Relaxed surfaces of Zn3HgO4 (Pm)

Miller indices refer to the conventional cell with roughly a = 5.8 Å, b = 3.3 Å, c = 5.4 Å, beta = 89.8°. A slab's termination, or an adsorbate's site, needn't be the most stable one. Unless it was free, the lattice is the bulk crystal's, which may come from another functional.

A (100) slab (3 Hg, 12 O and 9 Zn atoms), relaxed in r2SCAN with the first 8 atoms held:
24
Lattice="3.2706 0 0 0 5.4344 0 0 0 29.8609" pbc="T T F"
Hg 0 2.922 12.942
O 0 5.184 13.028
Zn 1.635 0.181 14.094
O 1.635 2.115 14.241
Zn 1.635 2.948 15.971
O 1.635 4.933 15.995
O 0 2.193 16.776
Zn 0 0.224 16.919
Hg 0 3.116 7.259
O 0 5.195 7.261
Zn 1.635 0.143 8.241
O 1.635 2.06 8.313
Zn 1.635 2.851 10.104
O 1.635 4.83 10.15
O 0 2.083 10.877
Zn 0 0.109 11.056
O 0 5.207 18.848
Hg 0 2.902 18.906
Zn 1.635 0.214 19.851
O 1.635 2.135 20.231
O 1.635 4.959 21.773
Zn 1.635 2.972 22.082
Zn 0 0.466 22.293
O 0 2.251 22.789

A (010) slab (4 Hg, 16 O and 12 Zn atoms), relaxed in r2SCAN with the first 16 atoms held:
32
Lattice="5.4344 0 0 0.1186 5.872 0 0 0 25.587" pbc="T T F"
Zn 5.421 0.032 10.341
Hg 2.804 1.927 10.341
O 5.066 2.013 10.341
O 2.074 5.761 10.341
Zn 0.062 3.079 11.976
O 1.996 3.225 11.976
Zn 2.829 4.956 11.976
O 4.814 4.98 11.976
Zn 5.421 0.032 13.611
Hg 2.804 1.927 13.611
O 5.066 2.013 13.611
O 2.074 5.761 13.611
Zn 0.062 3.079 15.246
O 1.996 3.225 15.246
Zn 2.829 4.956 15.246
O 4.814 4.98 15.246
Hg 3.047 1.485 7.007
O 4.974 2.16 7.12
O 1.94 5.735 7.112
Zn 0.094 0.373 7.519
O 2.031 3.078 8.566
Zn 0.106 3.146 8.71
Zn 2.765 4.828 8.689
O 4.763 5.004 8.739
Zn 5.382 0.119 16.85
O 5.006 2.067 16.891
O 2.041 5.796 16.876
Hg 2.721 1.977 17.114
Zn 0.184 3.356 18.232
Zn 2.885 4.721 18.265
O 4.717 4.995 18.326
O 1.951 3.199 18.809

A (110) slab (4 Hg, 16 O and 12 Zn atoms), relaxed in r2SCAN with the first 16 atoms held:
32
Lattice="5.4344 0 0 0.1186 6.7214 0 0 0 23.7603" pbc="T T F"
O 2.074 3.442 9.927
Zn 0.105 3.566 9.997
Zn 0.062 0.302 10.051
O 1.996 0.431 10.122
Hg 2.922 5.222 10.919
Zn 2.829 1.943 10.964
O 4.814 1.963 10.976
O 5.184 5.297 10.961
O 2.074 1.85 12.785
Zn 0.105 1.975 12.854
Zn 0.181 5.432 12.908
O 2.115 5.561 12.979
Zn 2.829 0.351 13.821
O 4.814 0.372 13.833
Hg 2.922 3.63 13.776
O 5.184 3.706 13.818
O 2.013 2.15 7.007
O 2.031 5.051 7.195
Zn 0.238 1.982 7.546
Zn 0.231 5.25 7.625
Hg 2.641 0.24 7.684
O 4.959 0.289 8.108
Zn 2.804 3.536 8.068
O 4.785 3.607 8.132
Zn 0.134 0.323 15.743
O 2.096 0.295 15.671
Zn 0.187 3.758 15.836
O 2.118 3.866 15.998
Zn 3.094 5.445 16.29
O 4.927 5.433 16.465
Hg 3.142 2.034 16.624
O 5.241 2.025 16.621

A (310) slab (7 Hg, 28 O and 21 Zn atoms), relaxed in r2SCAN with the first 24 atoms held:
56
Lattice="5.4344 0 0 0.1186 11.4346 0 0 0 24.5607" pbc="T T F"
O 2.193 8.78 10.429
Hg 2.922 1.199 10.498
O 5.184 1.243 10.572
Zn 0.181 3.193 10.647
Zn 2.948 6.964 10.578
O 4.933 6.976 10.598
Zn 0.224 8.854 10.551
O 2.115 3.269 10.773
O 2.193 5.974 12.109
Zn 0.224 6.047 12.231
Hg 3.041 9.827 12.177
Zn 0.181 0.387 12.326
Zn 2.948 4.157 12.257
O 4.933 4.17 12.278
O 5.303 9.871 12.251
O 2.115 0.462 12.452
O 2.193 3.168 13.788
Zn 2.948 1.351 13.937
Zn 0.224 3.241 13.91
Hg 3.041 7.02 13.857
O 5.303 7.065 13.931
O 4.933 1.363 13.957
Zn 0.299 9.015 14.006
O 2.233 9.091 14.132
O 1.995 2.893 7.065
Hg 3.318 7.489 7.082
O 2.06 9.076 7.158
O 5.185 6.738 7.29
O 4.739 1.157 7.446
Zn 2.89 1.305 7.468
Zn 0.208 2.787 7.617
Zn 0.386 8.504 7.681
Hg 2.788 4.208 8.627
O 2.025 0.108 8.717
Zn 0.069 0.15 8.909
O 4.896 9.711 8.921
Zn 2.898 9.768 8.854
O 5.086 4.063 8.959
Zn 0.227 5.933 9.036
O 2.155 6.256 8.952
Zn 0.272 0.327 15.499
O 2.204 0.532 15.545
O 4.975 9.976 15.539
O 5.216 4.172 15.605
Hg 2.901 4.25 15.646
Zn 0.231 6.12 15.701
Zn 2.99 10.161 15.677
O 2.171 6.294 15.901
Zn 0.433 2.894 16.922
Zn 0.438 8.85 16.89
Zn 3.109 7.562 17.007
O 4.929 7.237 17.089
O 5.183 1.138 17.212
O 2.232 9.195 17.209
Hg 3.334 1.889 17.501
O 2.027 3.405 17.704
